Relaxed surfaces of Nb4C5 (Pm)

Miller indices refer to the conventional cell with roughly a = 3.2 Å, b = 3.2 Å, c = 10.1 Å, beta = 94.0°. A slab's termination, or an adsorbate's site, needn't be the most stable one. Unless it was free, the lattice is the bulk crystal's, which may come from another functional.

A (110) slab (25 C and 20 Nb atoms), relaxed in r2SCAN with the first 9 atoms held:
45
Lattice="4.4915 0 0 -0.5141 10.1326 0 0 0 24.1488" pbc="T T F"
C 4.149 3.23 11.876
C 1.805 5.448 11.89
Nb 4.043 5.407 11.879
Nb 1.802 7.654 11.997
C 4.047 7.674 11.997
Nb -0.461 9.906 12.094
C 1.796 9.923 12.106
Nb 2.361 1.945 12.263
C 0.122 1.995 12.273
C 4.021 3.364 7.187
C 0.076 2.185 7.465
C 1.747 5.699 7.502
C 4.003 7.842 7.507
Nb 3.983 5.668 7.608
C 1.766 10.092 7.565
Nb 1.767 7.853 7.699
Nb -0.484 10.022 7.746
Nb 2.31 2.089 7.792
C 1.817 3.296 9.583
C 4.01 5.486 9.633
Nb 1.756 5.465 9.681
C 1.769 7.771 9.775
Nb 4.027 7.766 9.818
C -0.473 10.02 9.84
Nb 1.762 10.015 9.868
Nb 0.093 2.08 10.016
C 2.359 2.078 9.988
C 1.92 3.088 14.089
Nb 1.812 5.227 14.074
C 4.066 5.27 14.133
C 1.829 7.528 14.214
Nb 4.081 7.551 14.17
Nb 1.822 9.759 14.306
C -0.407 9.804 14.377
Nb 0.176 1.854 14.576
C 2.43 1.877 14.575
Nb 4.058 5.201 16.173
C 1.871 5.257 16.285
Nb 1.846 7.394 16.282
C 4.086 7.358 16.452
Nb -0.402 9.624 16.476
Nb 2.446 1.535 16.659
C 4.27 2.946 16.691
C 1.859 9.626 16.678
C 0.212 1.681 16.938

A (001) slab (10 C and 8 Nb atoms), relaxed in r2SCAN with the first 9 atoms held:
18
Lattice="3.1573 0 0 0 3.1945 0 0 0 32.8449" pbc="T T F"
Nb 0 0.001 11.895
C 1.579 1.614 11.911
C 0 0.098 14.122
Nb 1.579 1.685 14.072
C 0 2.639 15.335
Nb 0 2.489 17.51
C 1.579 0.904 17.551
Nb 1.579 0.899 19.76
C 0 2.495 19.779
C 1.579 1.63 7.393
Nb 0 0.031 7.558
C 0 0.036 9.645
Nb 1.579 1.636 9.679
C 1.579 0.88 22.023
Nb 0 2.472 22.007
Nb 1.579 0.928 24.225
C 0 2.502 24.247
C 0 1.743 25.394

A (111) slab (25 C and 20 Nb atoms), relaxed in r2SCAN with the first 18 atoms held:
45
Lattice="4.4915 0 0 1.7053 10.4878 0 0 0 25.1035" pbc="T T F"
Nb 1.749 7.718 10.622
C 3.994 7.737 10.626
C 1.744 9.91 11.213
Nb 3.978 9.897 11.198
C 1.877 2.832 11.724
C 2.342 1.54 11.848
Nb 4.58 1.494 11.828
Nb 1.771 4.958 12.193
C 4.025 4.995 12.212
C 1.774 7.147 12.793
Nb 4.021 7.128 12.789
Nb 1.759 9.308 13.364
C 4.016 9.321 13.38
C 4.149 2.242 13.89
Nb 2.361 0.905 13.995
C 4.614 0.951 14.015
C 1.805 4.406 14.379
Nb 4.043 4.368 14.36
C 1.653 4.103 7.045
C 1.98 2.908 7.478
Nb 3.921 4.094 7.53
C 3.977 6.11 7.882
Nb 1.74 6.14 8.063
C 1.734 8.265 8.429
Nb 3.986 8.247 8.616
C 3.971 10.429 8.936
Nb 1.721 10.37 9.143
Nb 2.264 1.997 9.431
C 4.112 3.398 9.468
C 4.509 2.06 9.58
C 1.756 5.579 10.036
Nb 4.005 5.5 10.129
Nb 1.795 6.619 14.91
C 4.032 6.589 14.945
C 1.787 8.754 15.603
Nb 4.019 8.855 15.658
Nb 0.181 0.36 16.024
C 2.44 0.417 16.328
C 1.949 1.668 16.374
Nb 1.766 3.891 16.355
C 4.086 3.904 16.484
Nb 4.035 5.98 16.927
C 1.797 5.95 17.104
Nb 1.775 7.933 17.574
C 4.082 7.991 17.764

A (22-1) slab (50 C and 40 Nb atoms), relaxed in r2SCAN with the first 36 atoms held:
90
Lattice="4.4915 0 0 1.2438 20.2769 0 0 0 25.7564" pbc="T T F"
C 1.586 16.595 10.752
C 1.122 17.778 11.284
Nb 3.375 17.828 11.28
C 3.425 19.988 11.362
Nb 5.682 20.005 11.351
Nb 2.175 1.978 11.505
C 4.422 1.958 11.502
C 2.172 4.183 11.642
Nb 4.426 4.224 11.636
C 4.32 6.389 11.873
Nb 1.617 7.622 12.401
C 3.855 7.572 12.405
C 1.667 9.781 12.482
Nb 3.924 9.799 12.472
Nb 1.661 12.048 12.625
C 3.908 12.029 12.623
C 1.658 14.253 12.763
Nb 3.912 14.295 12.757
C 3.806 16.459 12.994
C 3.341 17.642 13.526
Nb 1.103 17.692 13.521
Nb 3.41 19.869 13.593
C 5.644 19.852 13.603
C 2.15 1.822 13.744
Nb 4.395 1.842 13.746
C 4.391 4.046 13.883
Nb 2.154 4.088 13.877
C 2.048 6.252 14.114
C 1.583 7.436 14.646
Nb 3.836 7.486 14.642
C 3.886 9.645 14.724
Nb 1.652 9.663 14.713
C 1.636 11.893 14.864
Nb 3.881 11.912 14.867
C 3.877 14.117 15.004
Nb 1.64 14.158 14.998
C 4.816 8.073 6.362
C 3.755 8.076 7.089
Nb 1.805 8.129 7.788
C 1.721 10.203 7.996
Nb 3.976 10.241 8.102
C 3.959 12.381 8.153
C 3.92 16.829 8.346
Nb 1.722 12.357 8.354
C 1.719 14.523 8.394
Nb 3.975 14.519 8.5
C 3.377 17.966 8.765
Nb 1.147 18.011 9.088
C 5.67 20.159 9.069
C 2.186 2.128 9.223
C 2.132 6.573 9.342
Nb 3.427 20.21 9.257
Nb 4.422 2.093 9.415
C 4.428 4.263 9.475
Nb 2.196 4.273 9.58
C 1.625 7.697 10.024
Nb 3.869 7.677 10.188
Nb 1.701 9.894 10.224
C 3.948 9.908 10.194
C 1.7 12.165 10.419
Nb 3.936 12.164 10.455
C 3.947 14.452 10.529
Nb 1.704 14.478 10.583
C 1.54 16.317 15.194
Nb 3.285 17.494 15.801
C 5.524 17.465 15.816
Nb 5.623 19.729 15.791
Nb 2.123 1.666 15.899
C 4.373 1.692 15.941
C 3.361 19.677 15.86
Nb 4.381 4.021 16.112
C 2.129 3.919 16.156
C 4.199 6.177 16.57
Nb 1.541 7.539 16.774
Nb 3.868 9.582 16.854
Nb 1.619 11.806 16.947
C 3.772 7.382 17.03
C 1.61 9.556 17.078
C 3.87 11.833 17.116
Nb 3.891 14.001 17.066
C 1.593 13.94 17.171
C 3.68 16.149 17.814
Nb 5.503 17.549 17.919
Nb 4.362 1.51 18.008
Nb 3.355 19.594 17.958
C 2.121 1.536 18.206
Nb 2.131 3.563 18.166
C 3.246 17.377 18.182
C 5.585 19.571 18.173
C 4.372 3.646 18.342

A (11-1) slab (25 C and 20 Nb atoms), relaxed in r2SCAN with the first 16 atoms held:
45
Lattice="4.4915 0 0 1.7579 10.2679 0 0 0 25.3757" pbc="T T F"
C 1.827 8.827 10.964
Nb 4.074 8.808 10.969
Nb 1.823 6.589 11.345
C 4.077 6.631 11.346
C 1.93 4.464 11.816
C 2.394 3.346 12.474
Nb 4.633 3.295 12.476
Nb 2.325 1.139 12.784
C 4.583 1.158 12.792
Nb 1.855 9.188 13.182
C 4.099 9.207 13.178
C 1.858 7.011 13.559
Nb 4.095 6.969 13.558
C 4.202 4.844 14.03
Nb 2.413 3.675 14.689
C 4.666 3.726 14.688
C 1.443 2.247 6.516
C 2.501 2.294 7.245
Nb 4.455 2.313 7.941
C 4.538 0.273 8.362
Nb 2.284 0.246 8.47
C 4.061 8.386 8.721
Nb 1.807 8.435 8.917
C 1.82 6.282 9.213
C 4.121 4.005 9.325
Nb 4.052 6.299 9.316
C 4.626 2.956 10.126
Nb 2.385 3.014 10.281
C 2.306 0.789 10.52
Nb 4.553 0.795 10.555
Nb 4.592 1.497 14.946
C 2.364 1.535 15
C 1.873 9.559 15.349
Nb 4.122 9.576 15.304
Nb 1.864 7.262 15.766
C 4.116 7.37 15.801
C 2.052 5.185 16.458
Nb 4.709 3.854 16.805
Nb 2.376 1.838 17.087
C 2.483 4.046 17.052
C 4.634 1.888 17.315
Nb 1.884 9.944 17.386
C 4.123 9.935 17.582
Nb 4.114 7.921 17.764
C 1.873 7.86 17.95

A (11-2) slab (25 C and 20 Nb atoms), relaxed in r2SCAN with the first 20 atoms held:
45
Lattice="4.4915 0 0 -0.4616 10.8754 0 0 0 26.4229" pbc="T T F"
C 0.091 2.487 11.108
Nb 2.325 2.467 11.103
C 4.202 6.347 11.569
Nb 0.097 0.375 11.945
C 2.341 0.393 11.937
C 0.175 5.386 12.441
Nb 2.413 5.337 12.452
C -0.361 9.196 12.757
Nb 1.876 9.155 12.764
Nb 0.106 3.289 13.193
C 2.363 3.309 13.198
C 1.982 7.17 13.659
C 0.122 1.215 14.026
Nb 2.369 1.198 14.034
Nb 0.194 6.16 14.542
C 2.447 6.209 14.53
C 1.911 10.019 14.847
Nb -0.344 9.977 14.854
C 0.144 4.131 15.287
Nb 2.378 4.112 15.283
C 0.807 2.814 6.939
C 4.245 3.258 7.529
Nb 2.292 3.437 8.213
C 2.347 1.52 9.08
Nb 0.082 1.54 9.16
C 1.761 5.217 9.182
C -0.376 10.391 9.828
Nb 1.884 10.464 10.015
C 2.346 4.509 10.25
Nb 0.101 4.569 10.385
C 1.877 8.43 10.75
Nb 4.12 8.454 10.844
Nb 0.145 2.04 16.043
C -0.177 8.02 15.954
C 2.39 2.024 16.092
Nb 2.496 6.796 16.572
Nb 2.378 0.061 16.837
C 0.273 7.044 16.773
C -0.327 10.828 16.961
Nb 0.161 4.879 17.274
C 2.421 4.979 17.491
Nb 2.403 2.843 18.032
C 0.151 2.85 18.225
Nb 0.142 0.892 18.766
C 2.389 0.825 18.934

A (112) slab (30 C and 24 Nb atoms), relaxed in r2SCAN with the first 27 atoms held:
54
Lattice="4.4915 0 0 -0.5667 11.2873 0 0 0 28.0043" pbc="T T F"
C 1.753 5.286 11.442
Nb 3.99 5.253 11.417
Nb 1.706 10.292 11.388
C 3.963 10.302 11.406
Nb 0.089 0.929 12.407
C 2.342 0.971 12.435
Nb 1.749 7.268 12.418
C 3.994 7.286 12.425
C 1.877 2.262 12.561
Nb 1.771 4.259 13.43
C 1.744 9.307 13.419
Nb 3.978 9.297 13.401
C 4.025 4.292 13.456
C 1.774 6.292 14.439
Nb 4.021 6.274 14.431
Nb 1.794 11.222 14.42
C -0.444 11.263 14.449
C 4.149 1.268 14.574
Nb 4.043 3.264 15.443
Nb 1.759 8.303 15.415
C 4.016 8.312 15.432
C 1.805 3.297 15.469
Nb 1.802 5.279 16.444
Nb -0.426 10.228 16.433
C 4.047 5.297 16.452
C 1.828 10.269 16.462
C 1.93 0.273 16.588
C 1.73 7.285 7.512
Nb 3.97 7.343 7.691
C 3.964 9.275 8.366
Nb 1.731 9.235 8.559
C 2.276 0.014 9.316
C 3.985 6.216 9.398
Nb 1.731 6.354 9.531
Nb -0.532 11.145 9.479
C 0.078 2.027 10.187
Nb 2.31 1.832 10.413
C 4.044 3.216 10.449
C 1.735 8.269 10.418
Nb 3.983 8.25 10.479
Nb 1.785 2.367 17.291
C 4.079 2.379 17.391
Nb 4.045 7.271 17.377
C 1.804 7.269 17.488
Nb 4.063 4.303 18.29
C 1.811 4.197 18.433
C -0.375 9.228 18.547
C 3.511 10.472 18.522
Nb 1.86 9.142 18.589
Nb 1.801 6.22 19.321
C 4.067 6.149 19.521
Nb -0.368 8.011 20.318
C 1.901 7.97 20.658
C 1.433 9.199 20.881
